Relaxed surfaces of PtCdW3Se12 (P312)

Miller indices refer to the conventional cell with roughly a = 11.1 Å, c = 5.8 Å. A slab's termination, or an adsorbate's site, needn't be the most stable one. Unless it was free, the lattice is the bulk crystal's, which may come from another functional.

A (2-1-11) slab (3 Cd, 3 Pt, 36 Se and 9 W atoms), relaxed in r2SCAN+rVV10 with the first 27 atoms held:
51
Lattice="12.3477 0 0 -2.1659 12.1563 0 0 0 30.8788" pbc="T T F"
Se 3.921 4.335 11.956
Se 0.845 6.133 12.701
Se 4.208 7.97 13.098
Se 6.767 5.48 13.378
W 3.036 5.969 13.369
Se 9.152 8.327 13.542
W 8.016 11.915 13.55
Se 6.252 10.41 13.821
Se 9.636 1.886 14.218
Se 9.78 11.33 14.963
Se 1.052 2.749 15.289
Cd 0.506 5.518 15.439
W 10.324 7.637 15.439
Se 0.167 8.325 15.421
Pt 8.016 9.57 15.439
Se 10.031 5.36 15.458
Se 3.328 5.466 15.59
Se 6.593 7.525 15.916
Se 3.517 9.323 16.661
Se 6.88 11.16 17.058
Se 9.439 8.67 17.337
W 5.707 9.159 17.329
W 0.506 2.949 17.51
Se -0.524 11.517 17.501
Se 11.089 1.444 17.78
Se -0.04 5.076 18.178
Se 2.27 2.364 18.922
Se 5.787 9.581 7.671
Se 6.306 5.074 9.548
Se 3.634 7.166 9.686
W 5.189 8.974 9.757
Se 7.071 8.172 10.932
Se 4.377 10.8 10.874
Se 9.708 4.49 11.081
Se 8.627 11.903 11.268
W 7.398 4.265 11.45
Cd 9.392 1.92 11.485
Pt 5.317 6.391 11.463
Se 6.734 2.053 11.676
Se 2.844 12.151 19.203
Pt 0.491 0.629 19.416
Cd 3.441 9.558 19.394
W 0.782 11.109 19.429
Se 5.827 8.56 19.611
Se 0.966 8.796 19.798
Se 9.227 10.745 19.947
Se 8.333 0.781 20.005
W 10.273 0.301 21.122
Se 11.78 2.15 21.193
Se -0.205 12.042 21.331
Se 7.614 11.763 23.207

A (0001) slab (2 Cd, 2 Pt, 24 Se and 6 W atoms), relaxed in r2SCAN+rVV10 with the first 12 atoms held:
34
Lattice="10.9304 0 0 -5.4652 9.466 0 0 0 23.4237" pbc="T T F"
Se -1.346 4.249 10.228
Se 2.459 6.176 10.228
Se -1.113 8.508 10.228
Se 8.874 0.222 10.31
Se 1.221 1.669 10.31
Se 6.301 7.574 10.31
Se 2.056 0.222 13.114
Se 9.71 1.669 13.114
Se 4.63 7.574 13.114
Se 1.346 4.249 13.196
Se -2.459 6.176 13.196
Se 1.113 8.508 13.196
Se 2.039 0.22 7.295
Se 9.721 1.655 7.295
Se 4.636 7.591 7.295
Se 1.359 4.275 7.478
Se -2.443 6.151 7.478
Se 1.083 8.506 7.478
Pt 0 0 8.813
W -0.007 2.996 8.81
W -2.867 7.974 8.81
W 2.874 7.961 8.81
Cd 0 6.311 8.93
Cd 0 6.311 14.494
Pt 0 0 14.611
W 0.007 2.996 14.614
W -2.874 7.961 14.614
W 2.867 7.974 14.614
Se -1.359 4.275 15.946
Se 2.443 6.151 15.946
Se -1.083 8.506 15.946
Se 8.892 0.22 16.129
Se 1.21 1.655 16.129
Se 6.294 7.591 16.129

A (10-10) slab (2 Cd, 2 Pt, 24 Se and 6 W atoms), relaxed in r2SCAN+rVV10 with the first 15 atoms held:
34
Lattice="5.7439 0 0 0 10.9304 0 0 0 32.2251" pbc="T T F"
Se 1.388 1.346 12.81
Se 4.356 9.584 12.81
W 0 0 14.047
Se 4.274 1.221 15.389
Se 1.47 9.71 15.389
Se 1.47 2.056 16.836
Se 4.274 8.874 16.836
Pt 0 0 17.058
Se 4.356 4.353 18.017
Se 1.388 6.578 18.017
W 0 2.608 18.564
W 0 8.323 18.564
Se 4.274 0.835 18.95
Se 1.47 10.095 18.95
Cd 0 5.465 20.214
Se 4.779 3.938 7.11
Se 0.965 6.993 7.11
Se 1.316 1.222 8.097
Se 4.428 9.709 8.097
Pt 0 5.465 8.745
W 5.559 2.699 8.951
W 0.185 8.232 8.951
Se 3.792 1.676 10.099
Se 1.952 9.254 10.099
Se 0.902 4.091 10.52
Se 4.842 6.839 10.52
Cd 0 0 10.726
Se 1.234 2.945 20.485
Se 4.51 7.985 20.485
Se 3.893 4.566 22.216
Se 1.85 6.365 22.216
W 0 5.465 23.471
Se 0.827 3.804 24.75
Se 4.917 7.127 24.75

A (21-30) slab (4 Cd, 4 Pt, 48 Se and 12 W atoms), relaxed in r2SCAN+rVV10 with the first 24 atoms held:
68
Lattice="5.7439 0 0 0 28.9191 0 0 0 29.057" pbc="T T F"
Se 1.388 3.829 12.346
Se 1.47 14.41 12.294
W 0 9.437 12.4
W 0 23.708 12.564
Cd 0 6.197 13.024
Se 1.47 10.985 13.345
Se 1.47 22.115 13.432
Se 4.274 12.564 13.892
Se 4.356 8.476 13.956
W 0 14.365 14.107
Se 4.356 16.193 14.161
Se 4.274 24.422 14.231
Se 4.356 4.25 14.531
Se 4.274 20.852 14.526
Se 1.388 18.296 14.89
Se 1.388 6.794 15.413
Pt 0 22.722 15.409
Se 1.388 14.158 15.924
Se 1.47 24.738 15.872
W 0 19.765 15.978
W 0 5.117 16.141
Cd 0 16.525 16.601
Se 1.47 21.314 16.923
Se 1.47 3.524 17.01
Se 4.451 0.495 7.095
Se 1.051 26.463 7.089
W 5.245 27.631 8.395
Se 0.417 3.568 8.54
Se 1.399 14.857 8.565
Se 3.647 26.105 9.114
Pt 5.251 1.4 9.219
Cd 0.453 24.938 9.187
Se 0.265 22.496 10.07
Se 4.02 13.408 10.224
W 0.037 14.96 10.358
Se 0.513 28.46 10.368
Se 4.669 10.482 10.575
Se 4.878 17.022 10.552
W 5.433 3.756 10.78
Se 4.055 5.609 10.855
Se 3.941 22.983 11.116
Se 4.139 1.859 11.334
Se 1.421 7.911 11.422
Pt 5.718 12.358 11.854
Se 1.181 25.567 11.891
Se 4.026 6.635 17.126
Se 4.363 26.738 17.302
Se 4.271 22.933 17.523
W 5.626 24.832 17.611
Se 4.498 18.828 17.675
Se 3.906 15.008 18.152
Se 4.374 2.304 18.401
Se 1.824 16.7 18.819
Pt 0.16 4.179 18.955
Se 1.501 28.782 19.067
Se 1.686 24.935 19.232
Se 1.382 6.384 19.284
W 4.854 6.835 19.373
W 0.013 15.353 19.644
Cd 5.032 27.494 19.981
W 0.087 1.452 20.051
Se 0.868 13.318 20.11
Se 4.451 8.857 20.282
Se 5.333 24.915 20.329
Se 4.228 5.035 20.713
Se 1.429 3.068 20.982
Se 4.928 16.34 21.495
Se 4.458 0.472 21.697

A (21-30) slab (4 Cd, 4 Pt, 48 Se and 12 W atoms), relaxed in r2SCAN+rVV10 with the first 24 atoms held:
68
Lattice="5.7439 0 0 0 28.9191 0 0 0 29.057" pbc="T T F"
Se 1.388 3.829 12.346
Se 1.47 14.41 12.294
W 0 9.437 12.4
W 0 23.708 12.564
Cd 0 6.197 13.024
Se 1.47 10.985 13.345
Se 1.47 22.115 13.432
Se 4.274 12.564 13.892
Se 4.356 8.476 13.956
W 0 14.365 14.107
Se 4.356 16.193 14.161
Se 4.274 24.422 14.231
Se 4.356 4.25 14.531
Se 4.274 20.852 14.526
Se 1.388 18.296 14.89
Se 1.388 6.794 15.413
Pt 0 22.722 15.409
Se 1.388 14.158 15.924
Se 1.47 24.738 15.872
W 0 19.765 15.978
W 0 5.117 16.141
Cd 0 16.525 16.601
Se 1.47 21.314 16.923
Se 1.47 3.524 17.01
Se 4.474 0.501 7.08
Se 1.061 26.457 7.095
W 5.257 27.637 8.389
Se 0.425 3.585 8.538
Se 1.408 14.861 8.567
Se 3.653 26.124 9.116
Pt 5.264 1.413 9.206
Cd 0.455 24.945 9.205
Se 0.268 22.497 10.067
Se 4.024 13.415 10.226
W 0.042 14.966 10.358
Se 0.525 28.472 10.358
Se 4.886 17.029 10.55
Se 4.658 10.484 10.584
W 5.435 3.757 10.777
Se 4.044 5.601 10.86
Se 3.942 22.982 11.114
Se 4.15 1.852 11.325
Se 1.416 7.906 11.417
Pt 5.721 12.361 11.854
Se 1.188 25.567 11.893
Se 4.029 6.64 17.123
Se 4.357 26.739 17.291
Se 4.268 22.936 17.523
W 5.626 24.833 17.61
Se 4.499 18.826 17.675
Se 3.924 14.995 18.17
Se 4.377 2.307 18.398
Se 1.842 16.701 18.8
Pt 0.162 4.183 18.953
Se 1.51 28.795 19.058
Se 1.686 24.933 19.232
Se 1.385 6.388 19.284
W 4.856 6.839 19.37
W 0.021 15.391 19.661
Cd 5.031 27.495 19.945
W 0.092 1.454 20.047
Se 0.866 13.377 20.226
Se 4.451 8.858 20.283
Se 5.331 24.919 20.326
Se 4.23 5.038 20.709
Se 1.426 3.074 20.985
Se 4.93 16.458 21.465
Se 4.464 0.463 21.684

A (0001) slab (3 Cd, 3 Pt, 36 Se and 9 W atoms), relaxed in r2SCAN+rVV10 with the first 17 atoms held:
51
Lattice="10.9304 0 0 -5.4652 9.466 0 0 0 29.1676" pbc="T T F"
Se 2.056 0.222 13.114
Se 9.71 1.669 13.114
Se 4.63 7.574 13.114
Se 1.346 4.249 13.196
Se -2.459 6.176 13.196
Se 1.113 8.508 13.196
Pt 0 0 14.584
W 0 3.011 14.584
Cd 0 6.311 14.584
W -2.857 7.96 14.584
W 2.857 7.96 14.584
Se -1.346 4.249 15.972
Se 2.459 6.176 15.972
Se -1.113 8.508 15.972
Se 8.874 0.222 16.054
Se 1.221 1.669 16.054
Se 6.301 7.574 16.054
Se 2.03 0.288 7.126
Se 9.667 1.614 7.126
Se 4.699 7.565 7.126
Se 1.197 4.315 7.336
Se -2.326 6.272 7.336
Se 1.13 8.345 7.336
Pt 0 0 8.65
W -0.124 2.991 8.653
W 2.937 7.864 8.653
W -2.813 8.078 8.653
Cd 0 6.311 9.058
Se 8.873 0.151 10.144
Se 1.159 1.706 10.144
Se -1.516 4.202 10.064
Se 2.584 6.052 10.064
Se 6.363 7.609 10.144
Se -1.068 8.678 10.064
Se 2.057 0.151 19.023
Se 9.771 1.706 19.023
Se 4.567 7.609 19.023
Se 1.516 4.202 19.103
Se -2.584 6.052 19.103
Se 1.068 8.678 19.103
Cd 0 6.311 20.109
Pt 0 0 20.518
W 0.124 2.991 20.514
W -2.937 7.864 20.514
W 2.813 8.078 20.514
Se -1.197 4.315 21.832
Se 2.326 6.272 21.832
Se -1.13 8.345 21.832
Se 8.901 0.288 22.042
Se 1.264 1.614 22.042
Se 6.231 7.565 22.042
